Relaxed point defects in Sn2Te6MgCa2Li2 (R3m)

Each is one defect in a periodic cell, named by the atoms that it adds and removes. Nearby atoms may have rearranged, and its site needn't be the most stable one. Unless it was free, the lattice is the bulk crystal's, which may come from another functional.

One interstitial H atom (Ca14HLi14Mg7Sn14Te42, charge +1), loosely relaxed in r2SCAN:
92
Lattice="-8.9546 -7.755 0 2.2387 -11.6324 0 -4.4773 -2.585 21.9778" pbc="T T T"
Te -6.708 -16.8 1.85
Te -6.555 -8.936 1.767
Te -4.453 -5.161 1.848
Te -4.471 -12.92 1.855
Te 0.044 -12.934 1.864
Te -2.247 -9.057 1.857
Te 0 -5.158 1.874
H -8.142 -9.567 2.086
Mg -6.735 -14.229 3.475
Mg -2.245 -14.227 3.454
Mg -4.457 -10.395 3.547
Mg -0.01 -10.333 3.467
Mg -2.246 -6.497 3.468
Mg -6.716 -6.415 3.514
Mg -9.164 -10.483 3.697
Te -4.496 -15.515 5.079
Te -2.243 -11.658 5.08
Te -6.755 -11.632 5.06
Te -8.96 -7.794 5.055
Te -4.496 -7.775 5.076
Te -0.016 -7.771 5.077
Te -2.324 -3.935 5.144
Ca -6.737 -16.824 6.968
Ca -8.976 -12.958 6.998
Ca -4.495 -12.939 6.978
Ca -0.019 -12.934 6.996
Ca -6.732 -9.058 6.98
Ca -2.253 -9.059 6.974
Ca -4.534 -5.208 7.014
Te -6.732 -14.233 8.828
Te -2.261 -14.232 8.835
Te -8.971 -10.356 8.832
Te -4.492 -10.353 8.825
Te -0.016 -10.349 8.832
Te -6.751 -6.484 8.848
Te -2.263 -6.484 8.843
Li -8.968 -15.521 9.805
Li -4.495 -15.522 9.807
Li -6.726 -11.644 9.798
Li -2.253 -11.643 9.801
Li -8.981 -7.774 9.81
Li -4.498 -7.772 9.807
Li -2.254 -3.891 9.8
Li -6.728 -14.212 11.648
Li -4.489 -10.335 11.647
Li -8.969 -18.09 11.653
Li -2.254 -14.213 11.65
Li -8.966 -10.337 11.651
Li -6.735 -6.46 11.662
Li -2.253 -6.459 11.654
Te -8.966 -15.503 12.629
Te -4.491 -15.503 12.629
Te -6.724 -11.625 12.626
Te -2.251 -11.626 12.628
Te -8.97 -7.749 12.635
Te -4.49 -7.748 12.631
Te -2.25 -3.869 12.628
Ca -6.729 -16.79 14.472
Ca -8.96 -12.912 14.464
Ca -4.491 -12.916 14.472
Ca -11.211 -9.038 14.475
Ca -6.728 -9.036 14.472
Ca -2.252 -9.037 14.466
Ca -4.489 -5.154 14.469
Te -8.976 -18.079 16.37
Te -11.206 -14.201 16.365
Te -6.739 -14.205 16.37
Te -2.26 -14.199 16.373
Te -8.965 -10.331 16.367
Te -4.49 -10.33 16.367
Te -6.724 -6.441 16.365
Sn -6.728 -11.622 18.194
Sn -2.247 -11.641 18.206
Sn -8.954 -7.715 18.219
Sn -4.411 -7.703 18.214
Sn -8.929 -15.51 18.263
Sn -4.48 -15.527 18.265
Sn -11.198 -11.625 18.257
Te -11.202 -16.796 20.11
Te -6.719 -16.796 20.1
Te -8.945 -12.911 20.1
Te -4.491 -12.899 20.095
Te -11.175 -9.021 20.076
Te -6.692 -9.018 20.074
Te -4.475 -5.157 20.088
Sn -8.802 -10.218 21.749
Sn -2.289 -14.09 21.803
Sn -8.939 -18.088 21.946
Sn -11.161 -14.276 21.858
Sn -6.73 -14.205 21.937
Sn -4.477 -10.33 21.955
Sn -6.691 -6.414 21.952

One interstitial H atom (Ca14HLi14Mg7Sn14Te42, charge -1), loosely relaxed in r2SCAN:
92
Lattice="-8.9546 -7.755 0 2.2387 -11.6324 0 -4.4773 -2.585 21.9778" pbc="T T T"
Te -6.695 -16.819 1.891
Te -4.479 -12.931 1.892
Te 0.009 -12.931 1.891
Te -2.218 -9.053 1.909
Te -6.712 -9.041 1.895
Te -4.459 -5.159 1.892
Te 0.026 -5.181 1.889
Mg -6.708 -14.225 3.478
Mg -2.237 -14.216 3.48
Mg -8.951 -10.339 3.481
Mg -4.474 -10.343 3.479
Mg 0.014 -10.344 3.482
Mg -6.703 -6.46 3.481
Mg -2.229 -6.458 3.482
Te -4.483 -15.514 5.1
Te -6.716 -11.633 5.097
Te -2.24 -11.636 5.108
Te -8.957 -7.758 5.108
Te -4.472 -7.764 5.098
Te 0.002 -7.762 5.108
Te -2.234 -3.875 5.096
Ca -6.725 -16.816 6.993
Ca -8.958 -12.928 6.971
Ca -4.483 -12.931 6.972
Ca -0.008 -12.92 6.993
Ca -6.719 -9.051 6.973
Ca -2.229 -9.051 6.992
Ca -4.479 -5.173 6.962
Te -6.711 -14.218 8.83
Te -2.258 -14.238 8.83
Te -8.962 -10.355 8.831
Te -4.491 -10.337 8.826
Te -6.699 -6.472 8.831
Te -2.249 -6.446 8.83
Te -8.961 -18.101 8.878
Li -8.964 -15.507 9.796
Li -4.497 -15.535 9.832
Li -6.721 -11.638 9.81
Li -2.251 -11.647 9.794
Li -8.948 -7.759 9.794
Li -4.453 -7.762 9.831
Li -2.254 -3.858 9.832
Li -6.685 -14.198 11.649
Li -4.543 -10.31 11.645
Li -2.328 -14.293 11.66
Li -8.969 -10.394 11.652
Li -6.629 -6.49 11.658
Li -2.272 -6.37 11.661
Li -8.978 -18.099 11.951
Te -8.97 -15.332 12.535
Te -2.42 -11.729 12.533
Te -8.807 -7.842 12.535
Te -6.734 -11.638 12.642
Te -4.55 -15.584 12.677
Te -4.397 -7.768 12.671
Te -2.286 -3.795 12.672
H -8.961 -18.105 13.798
Ca -8.977 -20.358 14.408
Ca -7.02 -16.976 14.411
Ca -1.978 -9.213 14.414
Ca -4.527 -12.973 14.492
Ca -8.999 -12.878 14.495
Ca -6.67 -9.05 14.492
Ca -4.494 -5.171 14.512
Te -11.196 -14.26 16.364
Te -6.776 -14.257 16.361
Te -2.232 -14.18 16.362
Te -4.438 -10.355 16.359
Te -8.992 -10.276 16.353
Te -6.784 -6.451 16.361
Te -8.984 -18.094 16.744
Sn -4.474 -15.505 18.216
Sn -11.188 -11.659 18.212
Sn -6.722 -11.65 18.195
Sn -4.498 -7.777 18.216
Sn -8.959 -15.504 18.345
Sn -2.257 -11.662 18.348
Sn -8.941 -7.773 18.339
Te -11.216 -16.796 20.143
Te -6.701 -16.791 20.149
Te -8.962 -12.877 20.142
Te -4.527 -12.947 20.139
Te -6.692 -9.069 20.14
Te -4.482 -5.171 20.089
Te -11.197 -9.072 20.15
Sn -8.948 -18.095 21.938
Sn -11.192 -14.199 21.932
Sn -6.722 -14.199 21.945
Sn -2.255 -14.226 21.935
Sn -6.699 -6.466 21.928
Sn -8.942 -10.338 21.953
Sn -4.477 -10.346 21.95

One interstitial H atom (Ca14HLi14Mg7Sn14Te42, atomic moments summing to 0.5 μB), loosely relaxed in r2SCAN:
92
Lattice="-8.9546 -7.755 0 2.2387 -11.6324 0 -4.4773 -2.585 21.9778" pbc="T T T"
Te -6.5 -8.921 1.701
Te -0.059 -12.92 1.844
Te -6.707 -16.799 1.852
Te -4.487 -12.918 1.854
Te -2.211 -9.055 1.854
Te -4.45 -5.161 1.852
Te -0.013 -5.216 1.851
H -8.093 -9.749 2.392
Mg -2.271 -14.2 3.435
Mg -2.243 -6.496 3.445
Mg -6.731 -14.219 3.46
Mg -4.471 -10.341 3.467
Mg 0.007 -10.339 3.457
Mg -6.71 -6.443 3.463
Mg -9.179 -10.492 3.727
Te -4.491 -15.517 5.079
Te -6.735 -11.633 5.066
Te -2.256 -11.636 5.079
Te -8.968 -7.765 5.069
Te -4.488 -7.76 5.081
Te -0.013 -7.762 5.085
Te -2.333 -3.926 5.147
Ca -6.735 -16.817 6.961
Ca -8.966 -12.945 6.98
Ca -4.496 -12.931 6.96
Ca -0.022 -12.916 6.975
Ca -6.734 -9.055 6.954
Ca -2.255 -9.052 6.963
Ca -4.533 -5.202 7.002
Te -6.731 -14.226 8.829
Te -2.261 -14.224 8.829
Te -8.974 -10.348 8.825
Te -4.494 -10.344 8.824
Te -0.02 -10.343 8.834
Te -6.747 -6.481 8.845
Te -2.26 -6.475 8.838
Li -8.969 -15.514 9.804
Li -4.494 -15.519 9.805
Li -6.728 -11.636 9.795
Li -2.257 -11.637 9.8
Li -8.981 -7.768 9.806
Li -4.494 -7.766 9.807
Li -2.256 -3.883 9.796
Li -6.729 -14.213 11.649
Li -2.255 -14.21 11.649
Li -8.968 -10.336 11.648
Li -4.49 -10.333 11.647
Li -8.97 -18.089 11.653
Li -6.732 -6.462 11.661
Li -2.252 -6.456 11.655
Te -8.966 -15.504 12.62
Te -4.491 -15.506 12.62
Te -6.725 -11.626 12.612
Te -2.253 -11.623 12.619
Te -8.97 -7.75 12.623
Te -4.487 -7.748 12.626
Te -2.252 -3.864 12.615
Ca -6.731 -16.793 14.478
Ca -8.961 -12.908 14.468
Ca -4.491 -12.914 14.474
Ca -11.21 -9.036 14.48
Ca -6.728 -9.041 14.475
Ca -2.247 -9.036 14.48
Ca -4.484 -5.156 14.475
Te -11.187 -14.189 16.334
Te -6.728 -6.452 16.346
Te -8.966 -18.082 16.36
Te -6.727 -14.204 16.354
Te -2.263 -14.2 16.351
Te -8.964 -10.327 16.351
Te -4.491 -10.328 16.352
Sn -6.715 -11.614 18.242
Sn -2.235 -11.642 18.247
Sn -8.935 -7.733 18.239
Sn -4.477 -7.745 18.247
Sn -8.95 -15.486 18.259
Sn -4.481 -15.491 18.254
Sn -11.181 -11.646 18.257
Te -6.659 -9.004 20.046
Te -11.186 -16.788 20.094
Te -6.721 -16.795 20.084
Te -8.963 -12.906 20.083
Te -4.477 -12.924 20.083
Te -11.191 -9.038 20.093
Te -4.479 -5.154 20.082
Sn -8.95 -18.082 21.909
Sn -11.18 -14.21 21.881
Sn -2.242 -14.165 21.879
Sn -8.881 -10.279 21.894
Sn -4.473 -10.298 21.947
Sn -6.695 -6.42 21.933
Sn -6.697 -14.231 21.955
